Relaxed surfaces of CrCuO2 (R-3m)

Miller indices refer to the conventional cell with roughly a = 3.0 Å, c = 17.1 Å. A slab's termination, or an adsorbate's site, needn't be the most stable one. Unless it was free, the lattice is the bulk crystal's, which may come from another functional.

A (01-12) slab (12 Cr, 12 Cu and 24 O atoms), relaxed in r2SCAN:
48
Lattice="5.9656 0 0 0 5.8957 0 0 0 27.6476" pbc="T T F"
O 3.945 0.024 7.231
O 3.945 2.972 7.231
Cu 2.209 0.022 7.777
Cr 5.046 1.498 7.753
Cu 2.209 2.97 7.777
Cr 5.046 4.446 7.753
O 0.405 0.024 8.164
O 0.405 2.972 8.164
O 4.738 1.46 9.642
O 4.738 4.408 9.642
Cu 2.962 1.459 10.116
Cr 0.009 2.934 10.124
Cu 2.962 4.407 10.116
Cr 0.009 5.882 10.124
O 1.214 1.461 10.664
O 1.214 4.409 10.664
O 5.491 0.016 12.058
O 5.491 2.964 12.058
Cu 3.731 0.018 12.592
Cr 0.744 1.492 12.595
Cu 3.731 2.966 12.592
Cr 0.744 4.44 12.595
O 1.97 0.017 13.123
O 1.97 2.965 13.123
O 0.272 1.457 14.524
O 0.272 4.405 14.524
Cu 4.478 1.456 15.055
Cr 1.498 2.93 15.053
Cu 4.478 4.404 15.055
Cr 1.498 5.877 15.053
O 2.717 1.458 15.59
O 2.717 4.406 15.59
O 1.028 0.013 16.983
O 1.028 2.961 16.983
Cu 5.247 0.015 17.531
Cr 2.234 1.488 17.524
Cu 5.247 2.963 17.531
Cr 2.234 4.436 17.524
O 3.471 0.014 18.006
O 3.471 2.962 18.006
O 1.837 1.45 19.483
O 1.837 4.398 19.483
Cu 0.034 1.452 19.871
Cr 3.162 2.924 19.894
Cu 0.034 4.399 19.871
Cr 3.162 5.872 19.894
O 4.264 1.45 20.417
O 4.264 4.398 20.417
